Relaxed structures: Ir(001) on MgF2(101) (rutile structure)

The metal film is strained to fit the substrate, and the learned potential PET-MAD placed it. DFT then relaxed the substrate's upper half and the film's two nearest planes, with the rest of the film rigid.

The interface (48 F, 40 Ir and 24 Mg atoms), relaxed in r2SCAN+rVV10:
112
Lattice="-5.5163 0 0 0 -13.8128 0 0 0 27.9014" pbc="T T F"
F -4.519 -10.591 5.502
F -1.76 -10.127 5.5
F -4.519 -5.987 5.502
F -1.76 -5.523 5.5
F -4.519 -1.383 5.502
F -1.76 -0.919 5.5
Mg -0.538 -11.379 6.284
Mg -3.295 -9.343 6.286
Mg -0.538 -6.774 6.284
Mg -3.295 -4.739 6.286
Mg -0.538 -2.17 6.284
Mg -3.295 -0.135 6.286
F -4.936 -12.913 6.948
F -2.177 -12.411 6.948
F -4.936 -8.308 6.948
F -2.177 -7.807 6.948
F -4.936 -3.704 6.948
F -2.177 -3.202 6.948
F -0.666 -10.604 8.078
F -3.423 -10.115 8.079
F -0.666 -6 8.078
F -3.423 -5.511 8.079
F -0.666 -1.396 8.078
F -3.423 -0.907 8.079
Mg -5.024 -13.785 8.784
Mg -2.265 -11.539 8.786
Mg -5.024 -9.181 8.784
Mg -2.265 -6.935 8.786
Mg -5.024 -4.577 8.784
Mg -2.265 -2.331 8.786
F -1.098 -12.904 9.56
F -3.857 -12.419 9.56
F -1.098 -8.3 9.56
F -3.857 -7.815 9.56
F -1.098 -3.696 9.56
F -3.857 -3.21 9.56
F -2.315 -10.645 10.581
F -5.082 -10.092 10.576
F -2.323 -6.023 10.576
F -5.074 -5.47 10.58
F -2.325 -1.43 10.589
F -5.083 -0.872 10.589
Mg -3.934 -11.519 11.331
Mg -1.191 -9.206 11.319
Mg -3.949 -6.909 11.319
Mg -1.176 -4.595 11.331
Mg -3.951 -2.295 11.35
Mg -1.193 -0.007 11.35
F -2.83 -8.352 12.037
F -0.072 -7.762 12.037
F -2.828 -12.971 12.091
F -0.071 -12.359 12.066
F -2.829 -3.755 12.066
F -0.07 -3.144 12.091
F -3.974 -10.637 13.113
F -1.242 -10.01 13.148
F -4 -6.104 13.147
F -1.216 -5.477 13.112
F -4.008 -1.431 13.178
F -1.249 -0.871 13.177
Mg -0.132 -11.444 13.818
Mg -2.89 -4.671 13.818
Mg -2.908 -9.155 13.859
Mg -0.149 -6.959 13.858
Mg -0.133 -2.304 13.928
Mg -2.891 0.001 13.928
F -4.481 -12.826 14.529
F -1.758 -12.291 14.473
F -4.621 -8.495 14.457
F -1.862 -7.617 14.458
F -4.517 -3.825 14.473
F -1.724 -3.288 14.529
Ir -4.656 -12.186 16.711
Ir -1.892 -12.204 16.703
Ir -4.658 -9.48 16.689
Ir -1.901 -6.641 16.686
Ir -4.649 -3.915 16.703
Ir -1.897 -3.934 16.711
Ir -4.667 -1.18 16.747
Ir -1.909 -1.126 16.747
Ir -1.912 -9.49 16.767
Ir -4.671 -6.629 16.767
Ir -3.258 -13.583 18.533
Ir -0.518 -13.582 18.523
Ir -3.277 -10.835 18.523
Ir -0.481 -10.841 18.522
Ir -3.275 -8.062 18.503
Ir -0.517 -8.058 18.503
Ir -3.238 -5.281 18.522
Ir -0.519 -5.285 18.523
Ir -3.276 -2.539 18.523
Ir -0.499 -2.537 18.533
Ir -4.648 -12.204 20.425
Ir -1.89 -12.204 20.425
Ir -4.648 -9.441 20.425
Ir -1.89 -9.441 20.425
Ir -4.648 -6.679 20.425
Ir -1.89 -6.679 20.425
Ir -4.648 -3.916 20.425
Ir -1.89 -3.916 20.425
Ir -4.648 -1.154 20.425
Ir -1.89 -1.154 20.425
Ir -3.269 -13.585 22.343
Ir -0.511 -13.585 22.343
Ir -3.269 -10.822 22.343
Ir -0.511 -10.822 22.343
Ir -3.269 -8.06 22.343
Ir -0.511 -8.06 22.343
Ir -3.269 -5.297 22.343
Ir -0.511 -5.297 22.343
Ir -3.269 -2.535 22.343
Ir -0.511 -2.535 22.343

The substrate's slab alone (48 F and 24 Mg atoms), relaxed in r2SCAN+rVV10:
72
Lattice="-5.5163 0 0 0 -13.8128 0 0 0 27.9014" pbc="T T F"
F -4.519 -10.591 5.502
F -1.76 -10.127 5.5
F -4.519 -5.987 5.502
F -1.76 -5.523 5.5
F -4.519 -1.383 5.502
F -1.76 -0.919 5.5
Mg -0.538 -11.379 6.284
Mg -3.295 -9.343 6.286
Mg -0.538 -6.774 6.284
Mg -3.295 -4.739 6.286
Mg -0.538 -2.17 6.284
Mg -3.295 -0.135 6.286
F -4.936 -12.913 6.948
F -2.177 -12.411 6.948
F -4.936 -8.308 6.948
F -2.177 -7.807 6.948
F -4.936 -3.704 6.948
F -2.177 -3.202 6.948
F -0.666 -10.604 8.078
F -3.423 -10.115 8.079
F -0.666 -6 8.078
F -3.423 -5.511 8.079
F -0.666 -1.396 8.078
F -3.423 -0.907 8.079
Mg -5.024 -13.785 8.784
Mg -2.265 -11.539 8.786
Mg -5.024 -9.181 8.784
Mg -2.265 -6.935 8.786
Mg -5.024 -4.577 8.784
Mg -2.265 -2.331 8.786
F -1.098 -12.904 9.56
F -3.857 -12.419 9.56
F -1.098 -8.3 9.56
F -3.857 -7.815 9.56
F -1.098 -3.696 9.56
F -3.857 -3.21 9.56
F -2.34 -10.602 10.561
F -5.098 -10.117 10.561
F -2.34 -5.998 10.561
F -5.098 -5.513 10.561
F -2.34 -1.394 10.561
F -5.098 -0.908 10.561
Mg -3.933 -11.483 11.335
Mg -1.173 -9.236 11.334
Mg -3.933 -6.878 11.335
Mg -1.173 -4.632 11.334
Mg -3.933 -2.274 11.335
Mg -1.173 -0.027 11.334
F -2.776 -12.906 12.041
F -0.017 -12.416 12.043
F -2.776 -8.302 12.041
F -0.017 -7.812 12.043
F -2.776 -3.698 12.041
F -0.017 -3.207 12.043
F -4.018 -10.613 13.174
F -1.258 -10.103 13.174
F -4.018 -6.009 13.174
F -1.258 -5.498 13.174
F -4.018 -1.405 13.174
F -1.258 -0.894 13.174
Mg -2.9 -13.678 13.835
Mg -0.142 -11.642 13.835
Mg -2.9 -9.074 13.835
Mg -0.142 -7.038 13.835
Mg -2.9 -4.47 13.835
Mg -0.142 -2.434 13.835
F -4.441 -12.898 14.618
F -1.684 -12.421 14.618
F -4.441 -8.294 14.618
F -1.684 -7.816 14.618
F -4.441 -3.69 14.618
F -1.684 -3.212 14.618

The strained film alone (40 Ir atoms), relaxed in r2SCAN+rVV10:
40
Lattice="-5.5163 0 0 0 -13.8128 0 0 0 27.9014" pbc="T T F"
Ir -4.775 -12.207 17.028
Ir -2.017 -12.207 17.028
Ir -4.775 -9.444 17.028
Ir -2.017 -9.444 17.028
Ir -4.775 -6.682 17.028
Ir -2.017 -6.682 17.028
Ir -4.775 -3.919 17.028
Ir -2.017 -3.919 17.028
Ir -4.775 -1.157 17.028
Ir -2.017 -1.157 17.028
Ir -3.395 -13.588 18.812
Ir -0.637 -13.588 18.812
Ir -3.395 -10.826 18.812
Ir -0.637 -10.826 18.812
Ir -3.395 -8.063 18.812
Ir -0.637 -8.063 18.812
Ir -3.395 -5.301 18.812
Ir -0.637 -5.301 18.812
Ir -3.395 -2.538 18.812
Ir -0.637 -2.538 18.812
Ir -4.774 -12.206 20.719
Ir -2.016 -12.206 20.719
Ir -4.774 -9.444 20.719
Ir -2.016 -9.444 20.719
Ir -4.774 -6.681 20.719
Ir -2.016 -6.681 20.719
Ir -4.774 -3.918 20.719
Ir -2.016 -3.918 20.719
Ir -4.774 -1.156 20.719
Ir -2.016 -1.156 20.719
Ir -3.395 -13.587 22.636
Ir -0.636 -13.587 22.636
Ir -3.395 -10.825 22.636
Ir -0.636 -10.825 22.636
Ir -3.395 -8.062 22.636
Ir -0.636 -8.062 22.636
Ir -3.395 -5.3 22.636
Ir -0.636 -5.3 22.636
Ir -3.395 -2.537 22.636
Ir -0.636 -2.537 22.636
